Relaxed crystal structures

ZrAl8C7 (R-3m), relaxed in HSE06:
{"group": "R-3m", "cell": {"a": 3.337, "c": 57.74}, "sites": [["Zr", "3a", 0, 0, 0], ["Al", "6c", 0, 0, 0.1839], ["Al", "6c", 0, 0, 0.2545], ["Al", "6c", 0, 0, 0.3732], ["Al", "6c", 0, 0, 0.4439], ["C", "3b", 0, 0, 0.5], ["C", "6c", 0, 0, 0.217], ["C", "6c", 0, 0, 0.3098], ["C", "6c", 0, 0, 0.4065]]}

Ru2ZrAl (Fm-3m), relaxed in HSE06:
{"group": "Fm-3m", "cell": {"a": 6.233}, "sites": [["Zr", "4a", 0, 0, 0], ["Al", "4b", 0.5, 0.5, 0.5], ["Ru", "8c", 0.25, 0.25, 0.25]]}

ZrRu3C (Pm-3m), relaxed in HSE06:
{"group": "Pm-3m", "cell": {"a": 4.047}, "sites": [["Zr", "1a", 0, 0, 0], ["C", "1b", 0.5, 0.5, 0.5], ["Ru", "3c", 0, 0.5, 0.5]]}

ZrRu6AlC2 (Fm-3m), relaxed in HSE06:
{"group": "Fm-3m", "cell": {"a": 8.013}, "sites": [["Zr", "4a", 0, 0, 0], ["Al", "4b", 0.5, 0.5, 0.5], ["C", "8c", 0.25, 0.25, 0.25], ["Ru", "24d", 0, 0.25, 0.25]]}

Zr3Ru12AlC4 (P4/mmm), relaxed in HSE06:
{"group": "P4/mmm", "cell": {"a": 5.695, "c": 8.053}, "sites": [["Al", "1a", 0, 0, 0], ["Zr", "1c", 0.5, 0.5, 0], ["Zr", "1b", 0, 0, 0.5], ["Zr", "1d", 0.5, 0.5, 0.5], ["Ru", "2f", 0, 0.5, 0], ["Ru", "2e", 0, 0.5, 0.5], ["Ru", "8r", 0.2494, 0.2494, 0.2482], ["C", "4i", 0, 0.5, 0.249]]}

Mo3Al2C (P4132), relaxed in HSE06:
{"group": "P4_132", "cell": {"a": 6.816}, "sites": [["Mo", "12d", 0.125, 0.2011, 0.4511], ["Al", "8c", 0.0661, 0.0661, 0.0661], ["C", "4a", 0.375, 0.375, 0.375]]}

Cr3Al2C (P4132), relaxed in HSE06:
{"group": "P4_132", "cell": {"a": 6.752}, "sites": [["Cr", "12d", 0.125, 0.2065, 0.4565], ["Al", "8c", 0.0636, 0.0636, 0.0636], ["C", "4a", 0.375, 0.375, 0.375]]}

Zr3Ru12AlC4 (P4/mmm), relaxed in HSE06:
{"group": "P4/mmm", "cell": {"a": 8.053, "c": 4.027}, "sites": [["Al", "1a", 0, 0, 0], ["Zr", "1c", 0.5, 0.5, 0], ["Zr", "2f", 0, 0.5, 0], ["Ru", "4j", 0.248, 0.248, 0], ["Ru", "4m", 0.2479, 0, 0.5], ["Ru", "4o", 0.2487, 0.5, 0.5], ["C", "4k", 0.2492, 0.2492, 0.5]]}

ZrRu6AlC2 (P4/mmm), relaxed in r2SCAN:
{"group": "P4/mmm", "cell": {"a": 5.702, "c": 4.032}, "sites": [["Zr", "1a", 0, 0, 0], ["Al", "1c", 0.5, 0.5, 0], ["Ru", "2f", 0, 0.5, 0], ["Ru", "4k", 0.2521, 0.2521, 0.5], ["C", "2e", 0, 0.5, 0.5]]}

Zr2Ru9AlC3 (Pmmm), relaxed in r2SCAN:
{"group": "Pmmm", "cell": {"a": 12.137, "b": 4.046, "c": 8.087}, "sites": [["Zr", "1a", 0, 0, 0], ["Al", "2i", 0.3353, 0, 0], ["Zr", "1c", 0, 0, 0.5], ["Zr", "2j", 0.3352, 0, 0.5], ["Ru", "2k", 0.1685, 0.5, 0], ["Ru", "1f", 0.5, 0.5, 0], ["Ru", "2l", 0.1681, 0.5, 0.5], ["Ru", "1h", 0.5, 0.5, 0.5], ["Ru", "4w", 0.1684, 0, 0.2478], ["Ru", "2s", 0.5, 0, 0.2456], ["Ru", "2r", 0, 0.5, 0.2494], ["Ru", "4x", 0.334, 0.5, 0.2462], ["C", "4x", 0.1676, 0.5, 0.2492], ["C", "2t", 0.5, 0.5, 0.2485]]}

Zr3Ru12AlC4 (Cmmm), relaxed in r2SCAN:
{"group": "Cmmm", "cell": {"a": 16.212, "b": 8.102, "c": 8.105}, "sites": [["Al", "4g", 0.1272, 0, 0], ["Zr", "4g", 0.3759, 0, 0], ["Zr", "4h", 0.1244, 0, 0.5], ["Zr", "4h", 0.3745, 0, 0.5], ["Ru", "4i", 0, 0.2474, 0], ["Ru", "4e", 0.25, 0.25, 0], ["Ru", "4j", 0, 0.2485, 0.5], ["Ru", "4f", 0.25, 0.25, 0.5], ["Ru", "16r", 0.125, 0.2481, 0.2479], ["Ru", "4k", 0, 0, 0.2482], ["Ru", "4l", 0, 0.5, 0.2482], ["Ru", "8o", 0.25, 0, 0.2483], ["C", "8n", 0, 0.2491, 0.2491], ["C", "8m", 0.25, 0.25, 0.249]]}

ZrIrAl (Pnma), relaxed in r2SCAN:
{"group": "Pnma", "cell": {"a": 6.434, "b": 4.273, "c": 7.565}, "sites": [["Zr", "4c", 0.0244, 0.25, 0.6796], ["Al", "4c", 0.1416, 0.25, 0.0621], ["Ir", "4c", 0.7503, 0.25, 0.1125]]}

ZrIrAl (Pnma), relaxed in HSE06:
{"group": "Pnma", "cell": {"a": 6.324, "b": 4.323, "c": 7.557}, "sites": [["Zr", "4c", 0.028, 0.25, 0.6755], ["Al", "4c", 0.1405, 0.25, 0.0579], ["Ir", "4c", 0.7487, 0.25, 0.1181]]}

ZrIrAl (P-62m), relaxed in HSE06:
{"group": "P-62m", "cell": {"a": 7.178, "c": 3.462}, "sites": [["Zr", "3f", 0.4034, 0, 0], ["Ir", "1a", 0, 0, 0], ["Ir", "2d", "1/3", "2/3", 0.5], ["Al", "3g", 0.741, 0, 0.5]]}

ZrIrAl (P63/mcm), relaxed in HSE06:
{"group": "P6_3/mcm", "cell": {"a": 8.981, "c": 8.546}, "sites": [["Zr", "12k", 0.6784, 0, 0.0591], ["Ir", "2b", 0, 0, 0], ["Ir", "4d", "1/3", "2/3", 0], ["Ir", "6g", 0.1751, 0, 0.25], ["Al", "12j", 0.5025, 0.6672, 0.25]]}
